Relaxed structures: amorphous Sn59In27Ga14 oxide

A learned potential made each cell by melting and quenching, and DFT then relaxed it at 0 K.

A cell of the glass, with its volume free (Ga5In11O66Sn21), relaxed in r2SCAN+rVV10:
103
Lattice="10.8948 0 0 0 10.8948 0 0 0 10.8948" pbc="T T T"
O 10.152 1.73 0.061
Ga 3.698 7.586 0.057
O 3.707 9.487 0.054
Sn 7.189 10.671 0.3
In 10.328 6.125 0.517
O 6.691 8.763 0.581
O 5.152 6.665 0.659
Sn 8.586 2.868 0.774
O 1.249 10.194 0.815
Sn 2.348 3.575 0.913
O 9.056 10.232 0.956
O 2.597 7.766 1.539
O 9.389 4.53 1.609
O 1.079 5.004 1.6
In 10.753 0.544 1.748
In 5.322 2.103 1.669
O 7.659 6.606 1.718
O 4.051 3.904 1.825
O 7.025 3.382 2.05
Sn 2.914 9.807 1.995
O 6.792 0.571 2.125
O 3.678 0.745 2.117
O 1.221 2.304 2.069
O 10.544 7.39 2.11
In 8.819 8.525 2.087
O 9.349 1.991 2.535
In 5.675 7.521 2.59
Sn 7.586 4.999 2.942
In 1.512 6.58 2.916
In 10.788 3.678 3.142
O 4.348 9.007 3.331
O 7.3 8.546 3.535
O 9.782 10.255 3.462
O 1.604 10.628 3.456
O 5.802 5.62 3.579
In 8.09 0.672 3.69
In 2.766 1.625 3.761
O 4.841 2.562 3.776
Ga 4.204 4.43 3.832
O 3.322 6.171 4.044
O 2.39 3.699 4.09
O 8.89 4.604 4.401
O 1.559 8.096 4.369
O 0.459 5.44 4.524
Sn 0.312 9.585 4.684
O 7.409 2.281 4.913
O 10.612 2.528 4.94
O 9.762 8.094 5.131
Ga 4.629 9.608 5.071
O 4.559 0.465 5.361
Sn 7.755 8.475 5.504
O 7.487 10.519 5.473
Sn 5.502 2.172 5.647
Sn 9.826 6.122 5.667
Sn 2.717 7.111 5.699
O 2.229 1.727 5.78
O 4.927 4.057 5.83
O 7.72 6.479 5.806
In 1.327 3.647 5.915
Sn 8.952 2.942 5.987
O 5.816 8.538 6.032
O 3.341 8.961 6.36
O 0.527 10.15 6.523
O 10.238 4.369 6.831
In 6.065 5.453 6.932
O 4.233 6.475 6.866
O 1.22 6.726 6.941
O 9.022 1.238 7.147
Sn 1.852 0.54 7.268
O 7.695 4.118 7.302
O 6.314 1.739 7.535
O 8.266 9.077 7.5
Sn 7.317 10.89 7.497
O 2.287 4.367 7.633
O 9.571 6.697 7.702
Sn 4.751 8.199 7.817
O 3.651 1.49 8.047
O 0.74 1.836 8.27
O 5.428 10.016 8.422
Sn 9.228 4.9 8.595
O 6.24 7.074 8.637
O 5.355 4.087 8.705
Sn 9.697 8.399 8.744
Sn 1.705 6.055 8.779
O 2.424 10.205 8.791
Ga 6.908 3.042 8.904
Sn 3.515 3.375 8.857
Sn 9.91 1.213 9.025
O 8.92 3.012 9.197
O 3.298 7.394 9.161
O 10.578 10.134 9.201
O 8.042 0.18 9.38
Sn 4.053 0.189 9.608
O 0.032 5.153 9.653
O 0.666 7.742 9.66
O 7.82 5.15 10.027
Ga 1.257 9.481 10.044
O 2.717 4.844 10.162
O 8.934 7.575 10.391
O 3.149 2.211 10.49
Sn 6.95 6.905 10.557
O 6.962 2.386 10.654
O 5.408 0.642 10.873
